Relaxed structures from a DFT study of C2H6 adsorbed on Si-terminated NiSi2(111)

They can include metastable forms and reference structures, such as a clean host or a free molecule. Learned potentials proposed many of the starting structures, and made any amorphous part.

A slab (C2H6Ni36Si72), relaxed in rev-vdW-DF2 with the first 54 atoms held:
116
Lattice="11.5344 0 0 -5.7672 9.9891 0 0 0 27.5" pbc="T T F"
Si 0 2.22 6
Si 3.845 2.22 6
Si 7.69 2.22 6
Si -1.922 5.55 6
Si 1.922 5.55 6
Si 5.767 5.55 6
Si -3.845 8.879 6
Si 0 8.879 6
Si 3.845 8.879 6
Ni 1.922 1.11 6.785
Ni 5.767 1.11 6.785
Ni 9.612 1.11 6.785
Ni 0 4.44 6.785
Ni 3.845 4.44 6.785
Ni 7.69 4.44 6.785
Ni -1.922 7.769 6.785
Ni 1.922 7.769 6.785
Ni 5.767 7.769 6.785
Si 0 0 7.57
Si 3.845 0 7.57
Si 7.69 0 7.57
Si -1.922 3.33 7.57
Si 1.922 3.33 7.57
Si 5.767 3.33 7.57
Si -3.845 6.659 7.57
Si 0 6.659 7.57
Si 3.845 6.659 7.57
Si 1.922 1.11 9.139
Si 5.767 1.11 9.139
Si 9.612 1.11 9.139
Si 0 4.44 9.139
Si 3.845 4.44 9.139
Si 7.69 4.44 9.139
Si -1.922 7.769 9.139
Si 1.922 7.769 9.139
Si 5.767 7.769 9.139
Ni 0 0 9.924
Ni 3.845 0 9.924
Ni 7.69 0 9.924
Ni -1.922 3.33 9.924
Ni 1.922 3.33 9.924
Ni 5.767 3.33 9.924
Ni -3.845 6.659 9.924
Ni 0 6.659 9.924
Ni 3.845 6.659 9.924
Si 0 2.22 10.709
Si 3.845 2.22 10.709
Si 7.69 2.22 10.709
Si -1.922 5.55 10.709
Si 1.922 5.55 10.709
Si 5.767 5.55 10.709
Si -3.845 8.879 10.709
Si 0 8.879 10.709
Si 3.845 8.879 10.709
Si -1.888 3.31 12.271
Si 1.956 3.309 12.271
Si 5.801 3.31 12.271
Si -3.811 6.64 12.271
Si 0.034 6.64 12.271
Si 3.879 6.639 12.271
Si -5.733 9.969 12.271
Si -1.889 9.969 12.271
Si 1.956 9.969 12.271
Ni 0.037 2.198 13.065
Ni 3.881 2.199 13.065
Ni 7.726 2.199 13.064
Ni -1.886 5.528 13.064
Ni 1.959 5.527 13.063
Ni 5.804 5.528 13.065
Ni -3.808 8.858 13.065
Ni 0.036 8.858 13.063
Ni 3.882 8.858 13.063
Si 1.962 7.746 13.847
Si 1.962 1.087 13.852
Si 5.806 1.087 13.851
Si 9.651 1.087 13.851
Si 0.039 4.417 13.851
Si 3.884 4.417 13.852
Si 7.729 4.417 13.852
Si -1.884 7.747 13.851
Si 5.806 7.747 13.852
Si 0.056 2.187 15.444
Si 3.9 2.188 15.444
Si 7.745 2.188 15.443
Si -1.867 5.517 15.443
Si 1.978 5.516 15.441
Si 5.822 5.518 15.445
Si -3.79 8.847 15.444
Si 0.054 8.848 15.442
Si 3.901 8.847 15.441
Ni 1.978 7.737 16.15
Ni 1.978 1.078 16.159
Ni 5.823 1.078 16.158
Ni 9.668 1.078 16.158
Ni 0.056 4.406 16.158
Ni 3.9 4.407 16.16
Ni 7.745 4.407 16.159
Ni -1.867 7.737 16.158
Ni 5.823 7.737 16.16
Si -1.867 3.297 16.883
Si 1.978 3.298 16.884
Si 5.822 3.297 16.885
Si -3.789 6.628 16.884
Si 0.056 6.626 16.878
Si 3.898 6.628 16.883
Si -5.712 9.957 16.884
Si -1.868 9.957 16.885
Si 1.979 9.957 16.878
H 0.176 8.773 19.169
H 1.749 6.894 19.859
H 2.604 8.446 19.861
C 0.457 8.616 20.224
C 1.789 7.882 20.343
H -0.36 8.051 20.696
H 0.498 9.608 20.699
H 2.069 7.726 21.395

A slab (C2H6Ni36Si72), relaxed in rev-vdW-DF2 with the first 54 atoms held:
116
Lattice="11.5344 0 0 -5.7672 9.9891 0 0 0 27.5" pbc="T T F"
Si 0 2.22 6
Si 3.845 2.22 6
Si 7.69 2.22 6
Si -1.922 5.55 6
Si 1.922 5.55 6
Si 5.767 5.55 6
Si -3.845 8.879 6
Si 0 8.879 6
Si 3.845 8.879 6
Ni 1.922 1.11 6.785
Ni 5.767 1.11 6.785
Ni 9.612 1.11 6.785
Ni 0 4.44 6.785
Ni 3.845 4.44 6.785
Ni 7.69 4.44 6.785
Ni -1.922 7.769 6.785
Ni 1.922 7.769 6.785
Ni 5.767 7.769 6.785
Si 0 0 7.57
Si 3.845 0 7.57
Si 7.69 0 7.57
Si -1.922 3.33 7.57
Si 1.922 3.33 7.57
Si 5.767 3.33 7.57
Si -3.845 6.659 7.57
Si 0 6.659 7.57
Si 3.845 6.659 7.57
Si 1.922 1.11 9.139
Si 5.767 1.11 9.139
Si 9.612 1.11 9.139
Si 0 4.44 9.139
Si 3.845 4.44 9.139
Si 7.69 4.44 9.139
Si -1.922 7.769 9.139
Si 1.922 7.769 9.139
Si 5.767 7.769 9.139
Ni 0 0 9.924
Ni 3.845 0 9.924
Ni 7.69 0 9.924
Ni -1.922 3.33 9.924
Ni 1.922 3.33 9.924
Ni 5.767 3.33 9.924
Ni -3.845 6.659 9.924
Ni 0 6.659 9.924
Ni 3.845 6.659 9.924
Si 0 2.22 10.709
Si 3.845 2.22 10.709
Si 7.69 2.22 10.709
Si -1.922 5.55 10.709
Si 1.922 5.55 10.709
Si 5.767 5.55 10.709
Si -3.845 8.879 10.709
Si 0 8.879 10.709
Si 3.845 8.879 10.709
Si -1.888 3.31 12.271
Si 1.956 3.311 12.271
Si 5.801 3.31 12.271
Si -3.811 6.64 12.271
Si 0.035 6.64 12.271
Si 3.879 6.64 12.271
Si -5.734 9.97 12.271
Si -1.888 9.97 12.271
Si 1.957 9.97 12.271
Ni 0.036 2.199 13.065
Ni 3.882 2.199 13.064
Ni 7.727 2.199 13.065
Ni -1.886 5.528 13.063
Ni 1.959 5.529 13.065
Ni 5.804 5.529 13.065
Ni -3.809 8.859 13.063
Ni 0.038 8.859 13.063
Ni 3.881 8.858 13.065
Si -1.883 7.747 13.847
Si 1.961 1.088 13.851
Si 5.807 1.088 13.851
Si 9.651 1.088 13.852
Si 0.039 4.417 13.852
Si 3.884 4.417 13.852
Si 7.729 4.417 13.851
Si 1.962 7.747 13.852
Si 5.806 7.747 13.851
Si 0.055 2.189 15.444
Si 3.9 2.189 15.443
Si 7.745 2.188 15.444
Si -1.867 5.517 15.442
Si 1.977 5.518 15.445
Si 5.822 5.518 15.443
Si -3.791 8.848 15.443
Si 0.057 8.848 15.441
Si 3.9 8.848 15.444
Ni 1.978 1.079 16.157
Ni 5.824 1.079 16.158
Ni 9.667 1.079 16.159
Ni 0.055 4.408 16.16
Ni 3.9 4.408 16.159
Ni 7.745 4.407 16.158
Ni -1.867 7.738 16.15
Ni 1.978 7.738 16.16
Ni 5.822 7.738 16.158
Si -1.867 3.299 16.884
Si 1.978 3.298 16.885
Si 5.823 3.298 16.883
Si -3.789 6.627 16.88
Si 0.054 6.629 16.883
Si 3.901 6.628 16.885
Si -5.713 9.959 16.885
Si -1.866 9.958 16.877
Si 1.977 9.958 16.884
H -3.672 8.791 19.171
H -1.233 8.503 19.846
H -2.079 6.947 19.898
C -3.377 8.671 20.227
C -2.038 7.949 20.352
H -4.184 8.117 20.729
H -3.336 9.678 20.669
H -1.746 7.826 21.405

A slab (C2H6Ni36Si72), relaxed in rev-vdW-DF2 with the first 54 atoms held:
116
Lattice="11.5344 0 0 -5.7672 9.9891 0 0 0 27.5" pbc="T T F"
Si 0 2.22 6
Si 3.845 2.22 6
Si 7.69 2.22 6
Si -1.922 5.55 6
Si 1.922 5.55 6
Si 5.767 5.55 6
Si -3.845 8.879 6
Si 0 8.879 6
Si 3.845 8.879 6
Ni 1.922 1.11 6.785
Ni 5.767 1.11 6.785
Ni 9.612 1.11 6.785
Ni 0 4.44 6.785
Ni 3.845 4.44 6.785
Ni 7.69 4.44 6.785
Ni -1.922 7.769 6.785
Ni 1.922 7.769 6.785
Ni 5.767 7.769 6.785
Si 0 0 7.57
Si 3.845 0 7.57
Si 7.69 0 7.57
Si -1.922 3.33 7.57
Si 1.922 3.33 7.57
Si 5.767 3.33 7.57
Si -3.845 6.659 7.57
Si 0 6.659 7.57
Si 3.845 6.659 7.57
Si 1.922 1.11 9.139
Si 5.767 1.11 9.139
Si 9.612 1.11 9.139
Si 0 4.44 9.139
Si 3.845 4.44 9.139
Si 7.69 4.44 9.139
Si -1.922 7.769 9.139
Si 1.922 7.769 9.139
Si 5.767 7.769 9.139
Ni 0 0 9.924
Ni 3.845 0 9.924
Ni 7.69 0 9.924
Ni -1.922 3.33 9.924
Ni 1.922 3.33 9.924
Ni 5.767 3.33 9.924
Ni -3.845 6.659 9.924
Ni 0 6.659 9.924
Ni 3.845 6.659 9.924
Si 0 2.22 10.709
Si 3.845 2.22 10.709
Si 7.69 2.22 10.709
Si -1.922 5.55 10.709
Si 1.922 5.55 10.709
Si 5.767 5.55 10.709
Si -3.845 8.879 10.709
Si 0 8.879 10.709
Si 3.845 8.879 10.709
Si -1.888 3.311 12.271
Si 1.956 3.311 12.271
Si 5.801 3.311 12.271
Si -3.811 6.64 12.271
Si 0.034 6.639 12.271
Si 3.879 6.64 12.271
Si -5.733 9.97 12.271
Si -1.889 9.97 12.271
Si 1.957 9.97 12.271
Ni 0.037 2.199 13.065
Ni 3.881 2.2 13.063
Ni 7.727 2.2 13.063
Ni -1.885 5.528 13.065
Ni 1.959 5.528 13.065
Ni 5.804 5.528 13.065
Ni -3.808 8.858 13.065
Ni 0.037 8.857 13.063
Ni 3.882 8.858 13.064
Si 5.806 1.088 13.847
Si 1.961 1.088 13.851
Si 9.651 1.088 13.851
Si 0.039 4.417 13.852
Si 3.884 4.417 13.852
Si 7.729 4.417 13.852
Si -1.883 7.747 13.851
Si 1.962 7.747 13.851
Si 5.806 7.747 13.852
Si 0.055 2.189 15.444
Si 3.899 2.189 15.441
Si 7.745 2.189 15.441
Si -1.867 5.518 15.444
Si 1.977 5.518 15.444
Si 5.822 5.518 15.445
Si -3.79 8.848 15.443
Si 0.055 8.847 15.442
Si 3.901 8.848 15.443
Ni 5.823 1.079 16.15
Ni 1.977 1.079 16.158
Ni 9.668 1.079 16.158
Ni 0.055 4.408 16.159
Ni 3.9 4.408 16.159
Ni 7.745 4.408 16.159
Ni -1.867 7.738 16.158
Ni 1.978 7.738 16.158
Ni 5.823 7.738 16.159
Si -1.867 3.298 16.884
Si 1.978 3.298 16.884
Si 5.822 3.297 16.882
Si -3.789 6.628 16.885
Si 0.055 6.628 16.885
Si 3.9 6.628 16.884
Si -5.712 9.958 16.884
Si -1.868 9.96 16.878
Si 1.978 9.959 16.878
H 0.036 9.032 19.191
H 6.697 1.334 19.848
H 4.925 1.339 19.854
C 0.04 9.368 20.241
C 5.812 0.902 20.34
H -0.848 8.934 20.724
H 0.929 8.93 20.719
H 5.817 1.236 21.387

A slab (C2H6Ni36Si72), relaxed in rev-vdW-DF2 with the first 54 atoms held:
116
Lattice="11.5344 0 0 -5.7672 9.9891 0 0 0 27.5" pbc="T T F"
Si 0 2.22 6
Si 3.845 2.22 6
Si 7.69 2.22 6
Si -1.922 5.55 6
Si 1.922 5.55 6
Si 5.767 5.55 6
Si -3.845 8.879 6
Si 0 8.879 6
Si 3.845 8.879 6
Ni 1.922 1.11 6.785
Ni 5.767 1.11 6.785
Ni 9.612 1.11 6.785
Ni 0 4.44 6.785
Ni 3.845 4.44 6.785
Ni 7.69 4.44 6.785
Ni -1.922 7.769 6.785
Ni 1.922 7.769 6.785
Ni 5.767 7.769 6.785
Si 0 0 7.57
Si 3.845 0 7.57
Si 7.69 0 7.57
Si -1.922 3.33 7.57
Si 1.922 3.33 7.57
Si 5.767 3.33 7.57
Si -3.845 6.659 7.57
Si 0 6.659 7.57
Si 3.845 6.659 7.57
Si 1.922 1.11 9.139
Si 5.767 1.11 9.139
Si 9.612 1.11 9.139
Si 0 4.44 9.139
Si 3.845 4.44 9.139
Si 7.69 4.44 9.139
Si -1.922 7.769 9.139
Si 1.922 7.769 9.139
Si 5.767 7.769 9.139
Ni 0 0 9.924
Ni 3.845 0 9.924
Ni 7.69 0 9.924
Ni -1.922 3.33 9.924
Ni 1.922 3.33 9.924
Ni 5.767 3.33 9.924
Ni -3.845 6.659 9.924
Ni 0 6.659 9.924
Ni 3.845 6.659 9.924
Si 0 2.22 10.709
Si 3.845 2.22 10.709
Si 7.69 2.22 10.709
Si -1.922 5.55 10.709
Si 1.922 5.55 10.709
Si 5.767 5.55 10.709
Si -3.845 8.879 10.709
Si 0 8.879 10.709
Si 3.845 8.879 10.709
Si -1.888 3.309 12.271
Si 1.956 3.31 12.271
Si 5.801 3.31 12.271
Si -3.811 6.639 12.271
Si 0.034 6.639 12.271
Si 3.879 6.639 12.271
Si -5.734 9.969 12.271
Si -1.889 9.969 12.271
Si 1.957 9.969 12.271
Ni 0.037 2.198 13.065
Ni 3.881 2.198 13.065
Ni 7.726 2.198 13.065
Ni -1.886 5.527 13.063
Ni 1.959 5.528 13.065
Ni 5.804 5.528 13.064
Ni -3.809 8.858 13.063
Ni 0.037 8.858 13.063
Ni 3.881 8.858 13.065
Si -1.883 7.746 13.847
Si 1.961 1.087 13.851
Si 5.806 1.087 13.851
Si 9.651 1.087 13.852
Si 0.039 4.417 13.852
Si 3.884 4.417 13.852
Si 7.729 4.416 13.851
Si 1.961 7.746 13.852
Si 5.806 7.746 13.851
Si 0.055 2.187 15.444
Si 3.9 2.187 15.443
Si 7.745 2.187 15.444
Si -1.867 5.516 15.441
Si 1.977 5.517 15.445
Si 5.822 5.517 15.443
Si -3.791 8.847 15.443
Si 0.056 8.847 15.441
Si 3.9 8.847 15.444
Ni -1.867 7.736 16.15
Ni 1.977 1.077 16.158
Ni 5.823 1.077 16.158
Ni 9.667 1.077 16.159
Ni 0.055 4.407 16.16
Ni 3.9 4.407 16.159
Ni 7.745 4.406 16.158
Ni 1.978 7.737 16.16
Ni 5.822 7.737 16.158
Si -1.867 3.297 16.884
Si 1.978 3.296 16.885
Si 5.822 3.297 16.883
Si -3.789 6.625 16.878
Si 0.053 6.628 16.883
Si 3.9 6.627 16.884
Si -5.713 9.957 16.885
Si -1.866 9.956 16.879
Si 1.977 9.956 16.884
H -3.643 8.781 19.182
H -2.132 6.833 19.822
H -1.24 8.362 19.902
C -3.388 8.571 20.234
C -2.076 7.8 20.346
H -4.227 8.005 20.666
H -3.333 9.539 20.754
H -1.819 7.595 21.396

A slab (C2H6Ni36Si72), relaxed in rev-vdW-DF2 with the first 54 atoms held:
116
Lattice="11.5344 0 0 -5.7672 9.9891 0 0 0 27.5" pbc="T T F"
Si 0 2.22 6
Si 3.845 2.22 6
Si 7.69 2.22 6
Si -1.922 5.55 6
Si 1.922 5.55 6
Si 5.767 5.55 6
Si -3.845 8.879 6
Si 0 8.879 6
Si 3.845 8.879 6
Ni 1.922 1.11 6.785
Ni 5.767 1.11 6.785
Ni 9.612 1.11 6.785
Ni 0 4.44 6.785
Ni 3.845 4.44 6.785
Ni 7.69 4.44 6.785
Ni -1.922 7.769 6.785
Ni 1.922 7.769 6.785
Ni 5.767 7.769 6.785
Si 0 0 7.57
Si 3.845 0 7.57
Si 7.69 0 7.57
Si -1.922 3.33 7.57
Si 1.922 3.33 7.57
Si 5.767 3.33 7.57
Si -3.845 6.659 7.57
Si 0 6.659 7.57
Si 3.845 6.659 7.57
Si 1.922 1.11 9.139
Si 5.767 1.11 9.139
Si 9.612 1.11 9.139
Si 0 4.44 9.139
Si 3.845 4.44 9.139
Si 7.69 4.44 9.139
Si -1.922 7.769 9.139
Si 1.922 7.769 9.139
Si 5.767 7.769 9.139
Ni 0 0 9.924
Ni 3.845 0 9.924
Ni 7.69 0 9.924
Ni -1.922 3.33 9.924
Ni 1.922 3.33 9.924
Ni 5.767 3.33 9.924
Ni -3.845 6.659 9.924
Ni 0 6.659 9.924
Ni 3.845 6.659 9.924
Si 0 2.22 10.709
Si 3.845 2.22 10.709
Si 7.69 2.22 10.709
Si -1.922 5.55 10.709
Si 1.922 5.55 10.709
Si 5.767 5.55 10.709
Si -3.845 8.879 10.709
Si 0 8.879 10.709
Si 3.845 8.879 10.709
Si -1.888 3.31 12.271
Si 1.957 3.31 12.271
Si 5.801 3.31 12.271
Si -3.811 6.64 12.271
Si 0.034 6.64 12.271
Si 3.879 6.64 12.271
Si -5.734 9.97 12.271
Si -1.888 9.97 12.271
Si 1.957 9.97 12.271
Ni 0.037 2.199 13.065
Ni 3.882 2.199 13.065
Ni 7.727 2.199 13.065
Ni -1.886 5.528 13.063
Ni 1.959 5.528 13.064
Ni 5.804 5.528 13.065
Ni -3.809 8.858 13.063
Ni 0.037 8.858 13.063
Ni 3.882 8.858 13.065
Si -1.883 7.747 13.847
Si 1.961 1.087 13.851
Si 5.807 1.088 13.851
Si 9.651 1.087 13.852
Si 0.039 4.417 13.851
Si 3.884 4.417 13.852
Si 7.729 4.417 13.852
Si 1.962 7.747 13.851
Si 5.806 7.747 13.852
Si 0.055 2.188 15.444
Si 3.9 2.188 15.443
Si 7.745 2.188 15.444
Si -1.868 5.517 15.441
Si 1.978 5.517 15.443
Si 5.823 5.518 15.445
Si -3.791 8.848 15.441
Si 0.056 8.848 15.443
Si 3.9 8.848 15.444
Ni 1.977 1.078 16.158
Ni 5.823 1.078 16.158
Ni 9.668 1.078 16.159
Ni 0.055 4.407 16.158
Ni 3.9 4.408 16.159
Ni 7.745 4.408 16.16
Ni -1.867 7.737 16.15
Ni 1.978 7.737 16.158
Ni 5.823 7.738 16.16
Si -1.867 3.298 16.884
Si 1.978 3.298 16.884
Si 5.822 3.297 16.885
Si -3.788 6.629 16.883
Si 0.055 6.626 16.878
Si 3.899 6.628 16.885
Si -5.712 9.957 16.884
Si -1.869 9.958 16.879
Si 1.978 9.958 16.885
H -0.08 8.765 19.178
H -1.611 6.85 19.86
H -2.5 8.383 19.866
C -0.358 8.599 20.232
C -1.675 7.835 20.347
H 0.47 8.05 20.704
H -0.422 9.588 20.711
H -1.952 7.67 21.398
